Relaxed structures from a DFT study of interstitial F in SiC (P63mc); 4H polytype

They can include metastable forms, forms that only their symmetry keeps from distorting, and reference structures, such as a clean host or a free molecule. Many lattices were held, and may come from another functional.

A supercell with the defect (36 C, 1 F and 36 Si atoms, charge -1), relaxed in r2SCAN:
73
Lattice="9.228 0 0 4.614 7.9917 0 0 0 10.0714" pbc="T T T"
Si 6.152 0.004 0.002
Si 4.614 2.664 0.01
Si 7.689 2.664 0.01
Si 3.08 5.325 0.002
Si 6.152 5.327 0.01
Si 9.224 5.325 0.002
C 10.766 2.742 1.823
C 7.757 7.952 1.823
C 13.774 7.952 1.823
C 6.152 0.002 1.887
C 4.614 2.664 1.889
C 7.689 2.664 1.889
C 3.077 5.327 1.887
C 6.152 5.327 1.889
C 9.226 5.327 1.887
Si 3.056 1.764 2.519
Si 6.152 1.782 2.517
Si 9.248 1.764 2.519
Si 4.619 4.437 2.517
Si 7.684 4.436 2.517
Si 10.766 4.449 2.498
Si 6.152 7.126 2.519
Si 9.236 7.099 2.498
Si 12.296 7.099 2.498
F 1.538 0.888 3.158
C 6.152 1.779 4.417
C 4.617 4.438 4.417
C 7.687 4.438 4.417
C 10.766 4.443 4.402
C 9.23 7.102 4.402
C 12.301 7.102 4.402
C 3.134 1.809 4.46
C 9.169 1.81 4.46
C 6.151 7.036 4.46
Si 6.152 0 5.024
Si 10.766 2.669 5.043
Si 3.076 5.328 5.024
Si 9.228 5.328 5.024
Si 7.694 7.989 5.043
Si 13.837 7.989 5.043
Si 4.634 2.676 5.059
Si 7.669 2.676 5.059
Si 6.152 5.304 5.059
C 4.627 2.672 6.94
C 7.676 2.671 6.94
C 10.766 2.669 6.931
C 6.152 5.312 6.94
C 9.228 5.328 6.915
C 12.303 5.328 6.915
C 7.694 7.989 6.931
C 10.766 7.991 6.915
C 13.837 7.989 6.931
Si 10.766 6.216 7.55
Si 1.538 0.888 7.557
Si 4.618 0.892 7.553
Si 7.685 0.892 7.553
Si 3.082 3.554 7.553
Si 6.152 3.552 7.585
Si 9.222 3.554 7.553
Si 4.615 6.209 7.553
Si 7.689 6.209 7.553
C 1.538 0.888 9.445
C 4.621 0.893 9.436
C 7.682 0.893 9.435
C 3.083 3.556 9.435
C 9.22 3.556 9.436
C 4.614 6.207 9.435
C 7.689 6.207 9.435
C 10.766 6.216 9.447
C 6.152 3.552 9.464
Si 10.766 2.681 10.055
Si 7.704 7.983 10.055
Si 13.827 7.983 10.055

A supercell with the defect (128 C, 1 F and 128 Si atoms, charge -1), relaxed in r2SCAN:
257
Lattice="12.304 0 0 6.152 10.6556 0 0 0 20.1428" pbc="T T T"
Si 6.151 0.003 0
Si 9.227 0.003 0
Si 4.614 2.663 0.002
Si 7.689 2.665 0.001
Si 10.765 2.663 0.002
Si 3.078 5.325 0
Si 6.152 5.326 0.001
Si 9.226 5.326 0.001
Si 12.3 5.325 0
Si 4.616 7.989 0
Si 7.689 7.991 0.002
Si 10.762 7.989 0
Si 13.841 7.991 0.003
C 13.842 2.749 1.822
C 9.301 10.613 1.823
C 18.383 10.614 1.824
C 6.164 0.001 1.887
C 9.216 0.001 1.887
C 4.619 2.667 1.883
C 7.69 2.664 1.888
C 10.762 2.665 1.883
C 3.083 5.337 1.887
C 6.152 5.328 1.888
C 9.228 5.328 1.888
C 12.297 5.337 1.887
C 4.609 7.98 1.887
C 7.689 7.988 1.883
C 10.77 7.981 1.887
C 13.841 7.991 1.889
Si 3.058 1.766 2.517
Si 6.149 1.781 2.517
Si 9.233 1.78 2.517
Si 12.324 1.765 2.518
Si 4.617 4.435 2.517
Si 7.691 4.441 2.516
Si 10.765 4.434 2.517
Si 13.843 4.458 2.499
Si 6.158 7.106 2.517
Si 9.223 7.106 2.517
Si 12.301 7.102 2.516
Si 15.383 7.102 2.517
Si 7.691 9.791 2.519
Si 10.782 9.76 2.499
Si 13.842 9.771 2.517
Si 16.903 9.759 2.5
F 1.539 0.889 3.155
C 6.162 1.78 4.417
C 9.222 1.78 4.417
C 4.622 4.447 4.417
C 7.692 4.442 4.414
C 10.761 4.447 4.417
C 13.844 4.448 4.406
C 6.152 7.097 4.417
C 9.231 7.097 4.417
C 12.306 7.105 4.413
C 15.382 7.105 4.413
C 10.774 9.766 4.406
C 13.844 9.769 4.413
C 16.914 9.766 4.406
C 3.139 1.813 4.459
C 12.244 1.814 4.46
C 7.692 9.697 4.461
Si 6.152 0.002 5.031
Si 9.23 0.002 5.031
Si 7.691 2.664 5.036
Si 13.843 2.67 5.043
Si 3.077 5.327 5.031
Si 6.153 5.329 5.036
Si 9.229 5.329 5.035
Si 12.305 5.327 5.031
Si 4.616 7.993 5.031
Si 10.765 7.993 5.031
Si 13.843 7.992 5.031
Si 9.234 10.653 5.043
Si 18.451 10.653 5.043
Si 4.64 2.679 5.061
Si 10.741 2.679 5.061
Si 7.691 7.963 5.062
C 6.152 0.001 6.925
C 9.228 0.001 6.925
C 4.627 2.672 6.948
C 7.69 2.666 6.93
C 10.753 2.672 6.948
C 13.842 2.668 6.936
C 3.077 5.328 6.925
C 6.154 5.327 6.93
C 9.226 5.327 6.93
C 12.303 5.328 6.925
C 4.615 7.991 6.925
C 7.69 7.976 6.948
C 10.766 7.991 6.925
C 13.842 7.992 6.923
C 9.232 10.653 6.936
C 18.452 10.653 6.937
Si 1.537 0.887 7.554
Si 4.615 0.889 7.558
Si 7.689 0.888 7.553
Si 10.763 0.889 7.558
Si 3.078 3.552 7.558
Si 6.156 3.554 7.567
Si 9.223 3.554 7.567
Si 12.3 3.552 7.558
Si 4.614 6.215 7.553
Si 7.689 6.21 7.567
Si 10.765 6.215 7.553
Si 13.841 6.214 7.551
Si 6.152 8.876 7.558
Si 9.226 8.876 7.558
Si 12.303 8.879 7.551
Si 15.38 8.879 7.551
C 13.84 6.214 9.448
C 12.302 8.878 9.448
C 15.378 8.878 9.448
C 1.536 0.886 9.452
C 4.613 0.886 9.454
C 7.688 0.887 9.45
C 10.763 0.886 9.454
C 3.075 3.551 9.454
C 6.153 3.552 9.459
C 9.223 3.552 9.459
C 12.301 3.551 9.454
C 4.613 6.214 9.45
C 7.688 6.21 9.459
C 10.763 6.214 9.45
C 6.149 8.876 9.454
C 9.226 8.877 9.454
Si 3.075 -0.001 10.072
Si 6.151 -0.001 10.071
Si 9.226 -0.001 10.071
Si 1.537 2.663 10.072
Si 4.614 2.664 10.074
Si 7.689 2.663 10.077
Si 10.764 2.664 10.074
Si 3.075 5.327 10.071
Si 6.151 5.327 10.077
Si 9.227 5.327 10.077
Si 12.303 5.327 10.071
Si 4.613 7.99 10.071
Si 7.689 7.99 10.074
Si 10.765 7.99 10.071
Si 13.841 7.991 10.069
Si 6.151 10.654 10.072
C 0 0 11.96
C 3.076 0 11.96
C 6.152 -0.001 11.959
C 9.227 -0.001 11.959
C 1.538 2.664 11.96
C 4.614 2.664 11.961
C 7.69 2.663 11.963
C 10.766 2.664 11.961
C 3.075 5.328 11.959
C 6.151 5.328 11.963
C 9.228 5.328 11.963
C 12.304 5.328 11.959
C 4.613 7.991 11.959
C 7.69 7.991 11.961
C 10.766 7.991 11.959
C 13.842 7.991 11.957
Si 3.076 1.776 12.59
Si 6.153 1.776 12.591
Si 9.229 1.776 12.591
Si 12.305 1.776 12.59
Si 4.614 4.441 12.591
Si 7.691 4.44 12.592
Si 10.767 4.441 12.591
Si 13.843 4.44 12.589
Si 6.152 7.105 12.591
Si 9.229 7.105 12.591
Si 12.305 7.105 12.589
Si 15.38 7.105 12.589
Si 7.691 9.768 12.59
Si 10.767 9.768 12.589
Si 13.843 9.767 12.589
Si 16.919 9.768 12.589
C 3.078 1.778 14.481
C 6.155 1.777 14.481
C 9.23 1.777 14.481
C 12.306 1.778 14.481
C 4.616 4.442 14.481
C 7.692 4.442 14.483
C 10.768 4.442 14.481
C 13.844 4.442 14.481
C 6.153 7.106 14.481
C 9.231 7.105 14.481
C 12.307 7.106 14.48
C 15.381 7.106 14.48
C 7.692 9.769 14.481
C 10.768 9.769 14.481
C 13.844 9.768 14.48
C 16.92 9.769 14.481
Si 0.001 0.001 15.107
Si 3.077 0.001 15.107
Si 6.154 0 15.106
Si 9.228 0 15.106
Si 1.539 2.665 15.107
Si 4.616 2.665 15.104
Si 7.691 2.664 15.107
Si 10.766 2.665 15.105
Si 3.077 5.33 15.106
Si 6.153 5.329 15.107
Si 9.229 5.329 15.107
Si 12.306 5.33 15.106
Si 4.614 7.992 15.106
Si 7.691 7.992 15.105
Si 10.768 7.992 15.106
Si 13.843 7.993 15.108
C -0.001 0 16.989
C 3.077 0 16.989
C 6.154 -0.001 16.989
C 9.226 -0.001 16.989
C 1.538 2.665 16.989
C 4.617 2.665 16.985
C 7.69 2.664 16.991
C 10.764 2.665 16.985
C 3.076 5.33 16.989
C 6.152 5.328 16.991
C 9.228 5.328 16.991
C 12.304 5.33 16.989
C 4.612 7.991 16.989
C 7.69 7.989 16.985
C 10.768 7.991 16.989
C 13.842 7.992 16.993
Si 1.537 0.887 17.628
Si 4.617 0.89 17.62
Si 7.689 0.888 17.625
Si 10.762 0.89 17.62
Si 3.079 3.553 17.62
Si 6.152 3.552 17.625
Si 9.227 3.551 17.625
Si 12.3 3.553 17.62
Si 4.614 6.215 17.625
Si 7.689 6.215 17.625
Si 10.765 6.215 17.625
Si 13.841 6.215 17.626
Si 6.152 8.875 17.62
Si 9.227 8.875 17.62
Si 12.303 8.879 17.626
Si 15.38 8.879 17.626
C 1.536 0.886 19.514
C 4.62 0.891 19.501
C 7.688 0.887 19.515
C 10.756 0.891 19.501
C 3.083 3.555 19.501
C 6.152 3.551 19.514
C 9.225 3.551 19.514
C 12.294 3.555 19.501
C 4.613 6.214 19.515
C 7.688 6.213 19.514
C 10.763 6.214 19.515
C 13.84 6.213 19.518
C 6.15 8.868 19.501
C 9.226 8.868 19.501
C 12.301 8.878 19.518
C 15.378 8.878 19.518
Si 13.841 2.681 20.125
Si 9.242 10.646 20.125
Si 18.44 10.646 20.125

A supercell with the defect (36 C, 1 F and 36 Si atoms, charge -1), relaxed in HSE06 with r2SCAN's correction to the forces for the k-mesh:
73
Lattice="9.2062 0 0 4.6031 7.9728 0 0 0 10.0483" pbc="T T T"
Si 6.134 0.002 0.001
Si 4.6 2.655 0.01
Si 7.669 2.655 0.01
Si 3.069 5.311 0.002
Si 6.134 5.313 0.01
Si 9.199 5.311 0.001
C 10.741 2.733 1.82
C 7.738 7.934 1.82
C 13.743 7.934 1.82
C 6.137 0.001 1.883
C 4.603 2.657 1.885
C 7.672 2.657 1.885
C 3.07 5.313 1.883
C 6.137 5.315 1.885
C 9.204 5.313 1.883
Si 3.051 1.762 2.514
Si 6.14 1.78 2.512
Si 9.229 1.762 2.514
Si 4.611 4.428 2.512
Si 7.669 4.428 2.512
Si 10.743 4.44 2.493
Si 6.14 7.112 2.514
Si 9.217 7.084 2.493
Si 12.269 7.084 2.494
F 1.534 0.886 3.158
C 3.134 1.811 4.448
C 6.143 1.781 4.406
C 9.153 1.812 4.448
C 4.612 4.434 4.406
C 7.675 4.433 4.406
C 10.747 4.438 4.392
C 6.143 7.025 4.448
C 9.215 7.091 4.392
C 12.278 7.091 4.392
Si 3.075 0.001 5.03
Si 6.14 0.003 5.012
Si 9.205 0.001 5.029
Si 4.627 2.673 5.047
Si 7.653 2.673 5.047
Si 10.743 2.665 5.03
Si 3.072 5.319 5.012
Si 6.14 5.294 5.047
Si 9.209 5.318 5.012
C 4.617 2.665 6.925
C 7.659 2.665 6.925
C 10.741 2.662 6.914
C 3.069 5.316 6.899
C 6.138 5.3 6.925
C 9.208 5.316 6.899
C 7.677 7.97 6.914
C 10.741 7.972 6.899
C 13.806 7.97 6.914
Si 1.532 0.883 7.538
Si 4.606 0.887 7.535
Si 7.665 0.887 7.535
Si 3.072 3.543 7.535
Si 9.198 3.543 7.535
Si 4.602 6.193 7.535
Si 7.669 6.193 7.535
Si 10.739 6.199 7.533
Si 6.135 3.541 7.569
C 1.528 0.881 9.423
C 4.604 0.885 9.413
C 7.658 0.885 9.413
C 3.07 3.542 9.413
C 6.131 3.538 9.442
C 9.192 3.542 9.413
C 4.597 6.187 9.413
C 7.665 6.187 9.413
C 10.734 6.196 9.425
Si 10.737 2.672 10.031
Si 7.683 7.962 10.031
Si 13.792 7.962 10.031

A supercell with the defect (36 C, 1 F and 36 Si atoms, charge -1), relaxed in PBEsol with r2SCAN's correction to the forces for the k-mesh:
73
Lattice="9.2371 0 0 4.6185 7.9995 0 0 0 10.0796" pbc="T T T"
Si 6.154 0.002 0.002
Si 4.615 2.664 0.01
Si 7.694 2.664 0.01
Si 3.079 5.328 0.002
Si 6.154 5.33 0.01
Si 9.229 5.328 0.002
C 10.776 2.74 1.826
C 7.762 7.961 1.827
C 13.791 7.961 1.827
C 6.158 0.002 1.889
C 4.619 2.666 1.89
C 7.697 2.666 1.89
C 3.081 5.331 1.889
C 6.158 5.331 1.89
C 9.235 5.331 1.889
Si 3.066 1.77 2.52
Si 6.161 1.786 2.519
Si 9.256 1.77 2.52
Si 4.627 4.442 2.519
Si 7.694 4.442 2.519
Si 10.779 4.455 2.501
Si 6.16 7.13 2.52
Si 9.247 7.108 2.502
Si 12.311 7.108 2.502
F 1.54 0.889 3.179
C 6.164 1.787 4.419
C 4.628 4.449 4.419
C 7.701 4.449 4.419
C 10.783 4.454 4.405
C 9.246 7.115 4.405
C 12.32 7.116 4.405
C 3.146 1.819 4.463
C 9.183 1.819 4.463
C 6.164 7.047 4.463
Si 3.086 0.002 5.044
Si 6.161 0.003 5.028
Si 9.237 0.002 5.044
Si 10.78 2.674 5.044
Si 3.082 5.337 5.028
Si 9.24 5.337 5.028
Si 4.645 2.684 5.064
Si 7.678 2.683 5.065
Si 6.161 5.31 5.064
C 4.633 2.674 6.947
C 7.684 2.674 6.947
C 10.777 2.671 6.935
C 3.079 5.333 6.92
C 6.159 5.317 6.947
C 9.239 5.333 6.92
C 7.703 7.997 6.935
C 10.777 7.998 6.92
C 13.852 7.997 6.935
Si 1.538 0.886 7.561
Si 4.621 0.89 7.558
Si 7.691 0.89 7.558
Si 3.083 3.555 7.558
Si 6.156 3.553 7.594
Si 9.229 3.555 7.558
Si 4.618 6.213 7.558
Si 7.695 6.213 7.558
Si 10.775 6.219 7.556
C 4.619 0.888 9.443
C 7.683 0.888 9.443
C 3.08 3.554 9.443
C 9.222 3.554 9.443
C 4.612 6.207 9.443
C 7.69 6.207 9.443
C 1.533 0.883 9.451
C 6.151 3.55 9.473
C 10.77 6.216 9.454
Si 10.773 2.68 10.061
Si 7.708 7.989 10.061
Si 13.838 7.989 10.061
